Relaxed structures: Imma Zn2SnO4(010) [spinel (110)] on Pm-3m CsBr(110)

1 cell of Zn2SnO4(010) on 2 of CsBr(110), with [100] along [1-10]; the film is strained by +0.9% and −1.4% in the plane and +0.4% along its normal. The learned potential PET-MAD placed the film on the substrate, for up to three pairs of terminations. DFT then relaxed up to 6 Å on each side of the interface, with the rest of the substrate held and the rest of the film rigid, and the same atoms of each slab alone.

The interface (12 Br, 12 Cs, 64 O, 16 Sn and 32 Zn atoms), relaxed in r2SCAN+rVV10:
136
Lattice="0 6.04 0 -8.5418 0 0 0 0 56" pbc="T T F"
Cs -4.271 3.019 7.505
Cs 0 3.019 7.505
Br -6.407 6.035 7.492
Br -2.136 6.035 7.492
Cs -8.531 0.009 10.515
Cs -4.26 0.009 10.515
Br -6.415 3.018 10.509
Br -2.144 3.018 10.509
Br -6.406 0 13.545
Br -2.135 0 13.545
Cs -4.271 3.02 13.545
Cs 0 3.02 13.545
Cs -4.271 0 16.565
Cs 0 0 16.565
Br -6.406 3.02 16.565
Br -2.135 3.02 16.565
Br -2.151 0.013 19.559
Cs -8.538 3.014 19.58
Cs -4.272 3.013 19.617
Br -6.391 6.013 19.561
Cs -0.004 6.024 22.497
Br -6.435 2.902 22.658
Br -2.102 3.096 22.653
Cs -4.267 6.019 22.654
O -8.54 1.477 25.012
O -8.539 4.518 25.01
O -4.68 1.492 25.137
O -3.857 4.495 25.137
Sn -6.643 1.703 25.206
Sn -1.894 4.285 25.206
Zn -4.269 6.013 26.511
Zn -4.268 2.993 26.565
O -6.445 0.15 26.665
Zn -0.908 1.373 26.742
O -2.11 2.987 26.75
Zn -7.63 4.613 26.741
O -2.092 5.836 26.666
O -6.427 2.999 26.751
O -4.339 1.48 28.064
O -4.198 4.505 28.064
Sn -6.35 1.488 28.259
Sn -2.187 4.497 28.259
O -8.388 1.478 28.385
O -0.149 4.507 28.385
O -6.382 0.083 29.805
Zn -3.341 1.481 29.785
O -6.383 2.883 29.809
Zn -8.539 2.993 29.795
O -2.153 3.101 29.809
Zn -5.196 4.503 29.785
O -2.154 5.902 29.805
Zn -8.539 6.012 29.808
O -8.436 1.484 31.249
O -0.101 4.5 31.249
Sn -6.405 1.481 31.362
Sn -2.133 4.502 31.363
O -4.372 1.481 31.476
O -4.164 4.505 31.476
O -6.406 0.082 32.928
Zn -0.932 1.475 32.928
O -6.404 2.878 32.928
Zn -4.27 2.993 32.928
O -2.135 3.104 32.928
Zn -7.605 4.509 32.928
O -2.134 5.902 32.928
Zn -4.269 6.013 32.929
O -4.372 1.48 34.38
O -4.165 4.504 34.38
Sn -6.404 1.482 34.494
Sn -2.134 4.501 34.494
O -8.435 1.484 34.607
O -0.101 4.501 34.608
O -6.406 0.084 36.059
Zn -3.334 1.489 36.06
O -6.405 2.882 36.059
Zn -8.54 2.993 36.06
O -2.135 3.102 36.059
Zn -5.203 4.495 36.06
O -2.133 5.898 36.059
Zn -8.541 6.013 36.059
O -8.436 1.484 37.511
O -0.101 4.5 37.512
Sn -6.405 1.481 37.625
Sn -2.133 4.502 37.625
O -4.372 1.481 37.739
O -4.164 4.505 37.739
O -6.406 0.082 39.191
Zn -0.932 1.475 39.191
O -6.404 2.878 39.19
Zn -4.27 2.993 39.19
O -2.135 3.104 39.191
Zn -7.605 4.509 39.191
O -2.134 5.902 39.191
Zn -4.269 6.013 39.191
O -4.372 1.48 40.643
O -4.165 4.504 40.643
Sn -6.404 1.482 40.757
Sn -2.134 4.501 40.757
O -8.435 1.484 40.87
O -0.101 4.501 40.87
O -6.406 0.084 42.322
Zn -3.334 1.489 42.322
O -6.405 2.882 42.322
Zn -8.54 2.993 42.323
O -2.135 3.102 42.322
Zn -5.203 4.495 42.322
O -2.133 5.898 42.322
Zn -8.541 6.013 42.322
O -8.436 1.484 43.774
O -0.101 4.5 43.774
Sn -6.405 1.481 43.888
Sn -2.133 4.502 43.888
O -4.368 1.482 43.974
O -4.17 4.501 43.975
Zn -1.005 1.482 45.368
Zn -4.269 2.991 45.398
Zn -7.532 4.5 45.368
Zn -4.268 6.012 45.398
O -6.357 0.09 45.451
O -6.356 2.871 45.453
O -2.182 3.11 45.451
O -2.181 5.891 45.453
O -4.349 1.479 46.9
O -4.188 4.5 46.901
O -8.427 1.481 46.967
O -0.112 4.5 46.967
Sn -6.37 1.479 47.104
Sn -2.168 4.5 47.105
Zn -2.866 1.48 48.075
Zn -5.671 4.498 48.077
Zn -8.54 2.992 48.278
Zn -8.539 6.011 48.278
O -6.623 0.024 48.504
O -6.625 2.935 48.504
O -1.914 3.045 48.505
O -1.913 5.958 48.504

The strained slab of Imma Zn2SnO4(010) [spinel (110)] alone (64 O, 16 Sn and 32 Zn atoms), relaxed in r2SCAN+rVV10:
112
Lattice="0 6.04 0 -8.5418 0 0 0 0 38.4" pbc="T T F"
O -4.749 1.48 7.529
O -0.033 1.48 7.451
O -8.503 4.5 7.451
O -3.787 4.5 7.529
Sn -6.691 1.48 7.691
Sn -1.845 4.5 7.69
Zn -4.268 2.99 8.919
Zn -4.268 6.01 8.918
O -6.436 0.053 9.169
Zn -0.918 1.48 9.208
O -6.435 2.907 9.169
O -2.101 3.073 9.169
Zn -7.619 4.5 9.208
O -2.101 5.927 9.169
O -4.324 1.48 10.483
O -4.212 4.5 10.482
Sn -6.328 1.48 10.716
Sn -2.208 4.5 10.716
O -8.373 1.48 10.836
O -0.164 4.5 10.836
Zn -3.348 1.48 12.223
Zn -8.539 2.991 12.246
Zn -5.189 4.5 12.223
Zn -8.54 6.011 12.247
O -6.376 0.079 12.257
O -6.374 2.881 12.257
O -2.162 3.099 12.257
O -2.161 5.902 12.257
O -8.435 1.483 13.697
O -0.101 4.499 13.697
Sn -6.404 1.48 13.811
Sn -2.133 4.501 13.811
O -4.372 1.48 13.925
O -4.164 4.503 13.924
O -6.406 0.081 15.376
Zn -0.932 1.474 15.376
O -6.403 2.877 15.376
Zn -4.27 2.991 15.376
O -2.135 3.103 15.376
Zn -7.605 4.508 15.377
O -2.134 5.901 15.376
Zn -4.269 6.012 15.377
O -4.372 1.479 16.828
O -4.165 4.503 16.828
Sn -6.404 1.481 16.942
Sn -2.133 4.5 16.942
O -8.435 1.483 17.055
O -0.101 4.5 17.056
O -6.406 0.083 18.507
Zn -3.334 1.488 18.508
O -6.404 2.881 18.507
Zn -8.54 2.992 18.508
O -2.135 3.101 18.508
Zn -5.203 4.494 18.508
O -2.132 5.897 18.507
Zn -8.541 6.011 18.507
O -8.435 1.483 19.959
O -0.101 4.499 19.96
Sn -6.404 1.48 20.073
Sn -2.133 4.501 20.073
O -4.372 1.48 20.187
O -4.164 4.503 20.187
O -6.406 0.081 21.639
Zn -0.932 1.474 21.639
O -6.403 2.877 21.638
Zn -4.27 2.991 21.638
O -2.135 3.103 21.639
Zn -7.605 4.508 21.639
O -2.134 5.901 21.639
Zn -4.269 6.012 21.64
O -4.372 1.479 23.091
O -4.165 4.503 23.091
Sn -6.404 1.481 23.205
Sn -2.133 4.5 23.205
O -8.435 1.483 23.318
O -0.101 4.5 23.319
O -6.406 0.083 24.77
Zn -3.334 1.488 24.771
O -6.404 2.881 24.77
Zn -8.54 2.992 24.771
O -2.135 3.101 24.77
Zn -5.203 4.494 24.77
O -2.132 5.897 24.77
Zn -8.541 6.011 24.77
O -8.435 1.483 26.222
O -0.101 4.499 26.223
Sn -6.404 1.48 26.336
Sn -2.133 4.501 26.336
O -4.368 1.481 26.422
O -4.17 4.5 26.423
Zn -1.005 1.48 27.817
Zn -4.269 2.99 27.847
Zn -7.532 4.499 27.816
Zn -4.268 6.011 27.846
O -6.356 0.088 27.899
O -6.356 2.87 27.901
O -2.182 3.109 27.899
O -2.181 5.89 27.901
O -4.349 1.478 29.348
O -4.188 4.499 29.349
O -8.427 1.48 29.415
O -0.112 4.499 29.415
Sn -6.369 1.478 29.552
Sn -2.168 4.499 29.554
Zn -2.866 1.479 30.523
Zn -5.671 4.497 30.525
Zn -8.54 2.99 30.726
Zn -8.539 6.01 30.726
O -6.622 0.023 30.952
O -6.625 2.934 30.952
O -1.914 3.043 30.953
O -1.913 5.957 30.952

The interface (12 Br, 12 Cs, 64 O, 16 Sn and 32 Zn atoms), relaxed in r2SCAN+rVV10:
136
Lattice="0 6.04 0 -8.5418 0 0 0 0 56" pbc="T T F"
Br -6.407 6.035 7.44
Br -2.136 6.035 7.44
Cs -4.271 3.019 7.453
Cs 0 3.019 7.453
Cs -8.531 0.009 10.464
Cs -4.26 0.009 10.464
Br -6.415 3.018 10.457
Br -2.144 3.018 10.457
Br -6.406 0 13.493
Br -2.135 0 13.493
Cs -4.271 3.02 13.493
Cs 0 3.02 13.493
Cs -4.271 0 16.513
Cs 0 0 16.513
Br -6.406 3.02 16.513
Br -2.135 3.02 16.513
Br -6.41 6.028 19.502
Br -2.121 6.028 19.49
Cs -4.275 3.009 19.583
Cs -0.005 3.007 19.572
Cs -0.011 6.015 22.445
Cs -4.212 6.01 22.479
Br -6.396 2.994 22.617
Br -2.215 2.99 22.765
O -4.447 1.398 25.044
O -4.447 4.566 25.043
O -8.339 1.49 25.058
Zn -3.346 2.982 25.127
O -8.34 4.473 25.058
Zn -6.378 1.526 25.227
Zn -6.378 4.435 25.222
Zn -0.671 6.001 25.735
Sn -0.053 2.982 26.426
O -6.322 6 26.528
Sn -4.267 6 26.47
O -6.538 2.982 26.564
O -2.065 2.98 26.602
O -2.255 6 26.715
O -4.266 1.347 28.101
Zn -2.176 1.491 28.143
O -0.058 1.585 28.074
O -0.058 4.375 28.075
Zn -2.176 4.468 28.144
O -4.266 4.612 28.1
Zn -5.419 2.98 28.17
Zn -7.398 6 28.176
O -2.05 2.979 29.557
Sn -0.015 2.979 29.64
O -2.261 6 29.568
Sn -4.29 5.999 29.656
O -6.534 2.979 29.783
O -6.32 6 29.791
O -4.293 1.359 31.221
Zn -6.429 1.471 31.222
O -0.024 1.579 31.221
Zn -3.091 2.972 31.221
O -0.021 4.375 31.221
Zn -6.429 4.49 31.221
O -4.294 4.602 31.221
Zn -1.223 6.006 31.221
O -6.531 2.978 32.673
O -6.324 6.002 32.673
Sn -0.021 2.979 32.787
Sn -4.293 5.999 32.787
O -2.053 2.982 32.901
O -2.26 5.999 32.901
O -4.292 1.355 34.352
Zn -2.158 1.47 34.352
O -0.024 1.582 34.352
Zn -5.494 2.987 34.353
O -0.022 4.379 34.352
Zn -2.158 4.491 34.353
O -4.295 4.599 34.353
Zn -7.362 5.992 34.353
O -2.053 2.982 35.804
O -2.26 5.998 35.805
Sn -0.022 2.979 35.918
Sn -4.292 5.999 35.919
O -6.531 2.979 36.032
O -6.324 6.002 36.032
O -4.293 1.359 37.484
Zn -6.429 1.471 37.485
O -0.024 1.579 37.484
Zn -3.091 2.972 37.484
O -0.021 4.375 37.483
Zn -6.429 4.49 37.483
O -4.294 4.602 37.484
Zn -1.223 6.006 37.484
O -6.531 2.978 38.936
O -6.324 6.002 38.936
Sn -0.021 2.979 39.05
Sn -4.293 5.999 39.05
O -2.053 2.982 39.163
O -2.26 5.999 39.164
O -4.292 1.355 40.615
Zn -2.158 1.47 40.615
O -0.024 1.582 40.615
Zn -5.494 2.987 40.616
O -0.022 4.379 40.615
Zn -2.158 4.491 40.616
O -4.295 4.599 40.615
Zn -7.362 5.992 40.615
O -2.053 2.982 42.067
O -2.26 5.998 42.068
Sn -0.022 2.979 42.181
Sn -4.292 5.999 42.181
O -6.531 2.979 42.295
O -6.324 6.002 42.294
O -4.266 1.361 43.733
Zn -6.427 1.47 43.746
O -0.049 1.576 43.733
O -0.048 4.381 43.733
Zn -6.428 4.489 43.745
O -4.267 4.596 43.733
Zn -3.072 2.979 43.773
Zn -1.242 5.998 43.772
O -6.589 2.977 45.16
O -6.267 5.998 45.158
Sn -0.091 2.978 45.278
Sn -4.223 5.998 45.279
O -2.099 2.979 45.506
O -2.215 5.998 45.506
O -4.317 1.393 46.823
O -8.54 1.542 46.822
Zn -5.51 2.977 46.8
O -8.538 4.412 46.821
O -4.317 4.563 46.822
Zn -7.345 5.998 46.798
Zn -2.157 1.468 47.064
Zn -2.156 4.49 47.066
Sn -8.287 2.976 48.302
Sn -4.57 5.997 48.302
O -1.688 2.979 48.448
O -2.626 5.998 48.447
O -6.402 2.979 48.543
O -6.453 6.002 48.541

The strained slab of Imma Zn2SnO4(010) [spinel (110)] alone (64 O, 16 Sn and 32 Zn atoms), relaxed in r2SCAN+rVV10:
112
Lattice="0 6.04 0 -8.5418 0 0 0 0 38.4" pbc="T T F"
O -4.512 1.409 7.452
O -8.341 1.519 7.453
O -8.341 4.429 7.452
O -4.511 4.539 7.453
Zn -6.426 1.464 7.687
Zn -6.426 4.484 7.687
Zn -3.563 2.973 7.884
Zn -0.748 5.994 7.885
Sn -0.054 2.974 8.847
Sn -4.257 5.994 8.847
O -6.539 2.974 8.996
O -6.313 5.994 8.996
O -2.069 2.974 9.052
O -2.241 5.994 9.052
O -4.246 1.345 10.496
O -0.064 1.585 10.497
O -0.064 4.365 10.496
O -4.246 4.605 10.497
Zn -2.155 1.465 10.555
Zn -5.421 2.974 10.6
Zn -2.155 4.485 10.556
Zn -7.43 5.995 10.599
O -2.052 2.974 11.972
O -2.258 5.995 11.972
Sn -0.019 2.975 12.056
Sn -4.292 5.995 12.056
O -6.534 2.975 12.201
O -6.319 5.996 12.201
O -4.29 1.355 13.631
Zn -6.426 1.467 13.632
O -0.021 1.576 13.631
Zn -3.089 2.969 13.631
O -0.018 4.372 13.63
Zn -6.426 4.487 13.63
O -4.292 4.598 13.631
Zn -1.22 6.003 13.631
O -6.528 2.974 15.083
O -6.321 5.998 15.083
Sn -0.018 2.976 15.197
Sn -4.29 5.995 15.197
O -2.05 2.978 15.31
O -2.258 5.995 15.311
O -4.289 1.352 16.762
Zn -2.155 1.466 16.762
O -0.021 1.578 16.762
Zn -5.491 2.983 16.763
O -0.019 4.375 16.762
Zn -2.155 4.487 16.763
O -4.292 4.596 16.762
Zn -7.36 5.989 16.762
O -2.05 2.978 18.214
O -2.257 5.994 18.215
Sn -0.019 2.975 18.328
Sn -4.289 5.995 18.328
O -6.529 2.975 18.442
O -6.321 5.998 18.442
O -4.29 1.355 19.893
Zn -6.426 1.467 19.894
O -0.021 1.576 19.894
Zn -3.089 2.969 19.894
O -0.018 4.372 19.893
Zn -6.426 4.487 19.893
O -4.292 4.598 19.893
Zn -1.22 6.003 19.894
O -6.528 2.974 21.346
O -6.321 5.998 21.346
Sn -0.018 2.976 21.46
Sn -4.29 5.995 21.459
O -2.05 2.978 21.573
O -2.258 5.995 21.573
O -4.289 1.352 23.024
Zn -2.155 1.466 23.024
O -0.021 1.578 23.025
Zn -5.491 2.983 23.025
O -0.019 4.375 23.025
Zn -2.155 4.487 23.026
O -4.292 4.596 23.025
Zn -7.36 5.989 23.025
O -2.05 2.978 24.477
O -2.257 5.994 24.477
Sn -0.019 2.975 24.591
Sn -4.289 5.995 24.591
O -6.529 2.975 24.705
O -6.321 5.998 24.704
O -4.263 1.357 26.143
O -0.046 1.573 26.143
O -0.045 4.378 26.143
O -4.264 4.592 26.143
Zn -6.425 1.467 26.156
Zn -3.069 2.976 26.182
Zn -6.425 4.486 26.155
Zn -1.239 5.995 26.182
O -6.586 2.974 27.57
O -6.264 5.994 27.568
Sn -0.088 2.975 27.688
Sn -4.22 5.995 27.689
O -2.097 2.975 27.916
O -2.212 5.995 27.916
O -4.314 1.389 29.232
O -8.537 1.538 29.232
Zn -5.507 2.973 29.21
O -8.535 4.408 29.231
O -4.315 4.559 29.231
Zn -7.342 5.994 29.208
Zn -2.155 1.465 29.474
Zn -2.153 4.487 29.476
Sn -8.284 2.973 30.712
Sn -4.567 5.993 30.712
O -1.685 2.975 30.858
O -2.623 5.994 30.857
O -6.399 2.975 30.953
O -6.45 5.998 30.951
